Relaxed surfaces of Zr2GaC (P63/mmc)

Miller indices refer to the conventional cell with roughly a = 3.3 Å, c = 14.3 Å. A slab's termination, or an adsorbate's site, needn't be the most stable one. Unless it was free, the lattice is the bulk crystal's, which may come from another functional.

A (0001) slab (2 C, 2 Ga and 4 Zr atoms), relaxed in r2SCAN with the first 3 atoms held:
8
Lattice="3.3323 0 0 -1.6662 2.8859 0 0 0 26.8771" pbc="T T F"
C 0 0 11.038
Zr 1.666 0.962 12.302
Ga 0 1.924 14.575
Ga 1.666 0.962 7.563
Zr 0 1.924 9.75
Zr 1.666 0.962 16.845
C 0 0 18.117
Zr 0 1.924 19.36

A (10-10) slab (8 C, 8 Ga and 16 Zr atoms), relaxed in r2SCAN:
32
Lattice="3.3323 0 0 0 14.1505 0 0 0 27.5055" pbc="T T F"
Zr 0 1.254 8.638
Zr 0 5.821 8.638
Ga 1.666 3.538 8.7
C 1.666 7.144 9.393
C 1.666 14.082 9.393
Zr 0 8.35 10.411
Zr 0 12.875 10.411
Ga 0 3.538 10.772
Zr 1.666 1.279 11.356
Zr 1.666 5.797 11.356
Ga 1.666 10.613 11.442
C 0 7.099 12.312
C 0 14.126 12.312
Zr 1.666 8.331 13.278
Zr 1.666 12.895 13.278
Ga 1.666 3.538 13.361
Ga 0 10.613 14.144
Zr 0 1.255 14.228
Zr 0 5.82 14.228
C 1.666 0.024 15.194
C 1.666 7.051 15.194
Ga 0 3.538 16.064
Zr 0 8.354 16.149
Zr 0 12.872 16.149
Ga 1.666 10.613 16.734
Zr 1.666 1.275 17.095
Zr 1.666 5.8 17.095
C 0 0.068 18.112
C 0 7.007 18.112
Ga 0 10.613 18.805
Zr 1.666 8.33 18.867
Zr 1.666 12.896 18.867

A (20-21) slab (16 C, 16 Ga and 32 Zr atoms), relaxed in r2SCAN with the first 28 atoms held:
64
Lattice="3.3323 0 0 1.6662 28.4477 0 0 0 28.4066" pbc="T T F"
Zr 1.666 19.371 11.806
Ga 1.666 2.836 12.054
C 3.332 13.492 12.174
Ga 1.666 24.148 12.294
Zr 1.666 7.613 12.541
Zr 3.332 0.477 12.781
C 3.332 20.531 12.892
Zr 1.666 12.137 13.003
Zr 3.332 5 13.242
Ga 1.666 16.914 13.49
C 3.332 27.569 13.609
Ga 3.332 9.777 13.729
Zr 1.666 21.691 13.977
Zr 3.332 14.555 14.216
C 1.666 6.16 14.327
Zr 1.666 26.214 14.438
Zr 3.332 19.078 14.677
Ga 3.332 2.544 14.925
C 1.666 13.199 15.045
Ga 3.332 23.855 15.165
Zr 3.332 7.321 15.412
Zr 1.666 0.184 15.652
C 1.666 20.238 15.763
Zr 3.332 11.844 15.874
Zr 1.666 4.708 16.113
Ga 3.332 16.621 16.361
C 1.666 27.277 16.48
Ga 1.666 9.485 16.6
Zr 3.332 5.493 7.794
C 1.666 6.716 8.528
Zr 3.332 15.118 8.636
Ga 1.666 17.383 8.89
Zr 3.332 19.654 9.093
C 1.666 13.726 9.262
Ga 3.332 3.043 9.458
Zr 3.332 7.865 9.687
Zr 1.666 0.745 9.994
C 1.666 20.889 9.983
Zr 3.332 12.427 10.153
Zr 1.666 5.269 10.427
C 1.666 27.858 10.697
Ga 1.666 10.047 10.924
Ga 3.332 17.179 10.959
Zr 3.332 21.988 11.118
Zr 1.666 14.863 11.351
C 3.332 6.476 11.48
Zr 3.332 26.516 11.588
Zr 3.332 21.415 16.846
Zr 1.666 14.28 17.059
C 3.332 5.918 17.21
Zr 3.332 25.907 17.308
Zr 1.666 18.788 17.534
Ga 1.666 2.221 17.554
Ga 1.666 23.593 17.72
C 3.332 12.959 17.951
Zr 1.666 7.019 18.198
Zr 1.666 28.334 18.508
Zr 1.666 11.62 18.65
C 3.332 19.89 18.667
Ga 3.332 9.287 18.831
C 3.332 27.042 19.39
Zr 1.666 21.117 19.563
Ga 3.332 23.386 19.79
Zr 1.666 25.647 20.025

A (10-11) slab (8 C, 8 Ga and 16 Zr atoms), relaxed in r2SCAN with the first 13 atoms held:
32
Lattice="3.3323 0 0 1.6662 14.4418 0 0 0 27.2703" pbc="T T F"
C 1.666 13.288 11.506
Zr 1.666 4.733 11.725
Zr 3.332 11.857 12.196
Ga 1.666 9.438 12.684
C 3.332 5.779 12.92
Ga 1.666 2.121 13.155
Zr 1.666 14.143 13.644
Zr 1.666 6.826 14.115
C 3.332 12.712 14.334
Zr 3.332 4.156 14.552
Zr 1.666 11.281 15.023
Ga 3.332 8.861 15.512
C 1.666 5.202 15.747
Zr 3.332 0.782 8.118
Ga 1.666 2.991 8.546
C 3.332 13.78 8.629
Zr 3.332 5.213 8.998
Zr 1.666 12.417 9.39
C 1.666 6.293 10.031
Ga 3.332 10.012 10.107
Ga 3.332 2.639 10.611
Zr 1.666 0.284 10.81
Zr 3.332 7.376 11.207
Ga 3.332 1.57 15.949
Zr 3.332 13.563 16.445
Zr 3.332 6.288 16.9
C 1.666 12.144 17.201
Zr 1.666 3.627 17.378
Zr 3.332 10.744 17.769
Ga 1.666 8.407 18.09
C 3.332 4.659 18.645
Zr 1.666 5.8 19.5

A (0001) slab (8 C, 8 Ga and 16 Zr atoms), relaxed in r2SCAN with the first 12 atoms held:
32
Lattice="6.6647 0 0 -3.3323 5.7718 0 0 0 26.8771" pbc="T T F"
C 0 0 11.038
C 3.332 0 11.038
C -1.666 2.886 11.038
C 1.666 2.886 11.038
Zr 1.666 0.962 12.302
Zr 4.998 0.962 12.302
Zr 0 3.848 12.302
Zr 3.332 3.848 12.302
Ga 0 1.924 14.575
Ga 3.332 1.924 14.575
Ga -1.666 4.81 14.575
Ga 1.666 4.81 14.575
Ga 0 3.848 7.382
Ga 2.574 0.527 7.509
Ga 4.921 1.965 7.509
Ga 2.502 3.279 7.509
Zr 0.027 1.937 9.733
Zr -1.668 4.78 9.733
Zr 1.641 4.826 9.733
Zr 3.332 1.924 9.848
Zr 1.665 0.963 16.847
Zr 4.998 0.961 16.847
Zr 0 3.848 16.846
Zr 3.333 3.848 16.847
C 0 0 18.117
C 3.331 0 18.117
C -1.666 2.885 18.117
C 1.667 2.887 18.117
Zr 0.001 1.924 19.359
Zr 3.332 1.924 19.361
Zr -1.667 4.809 19.359
Zr 1.666 4.811 19.359
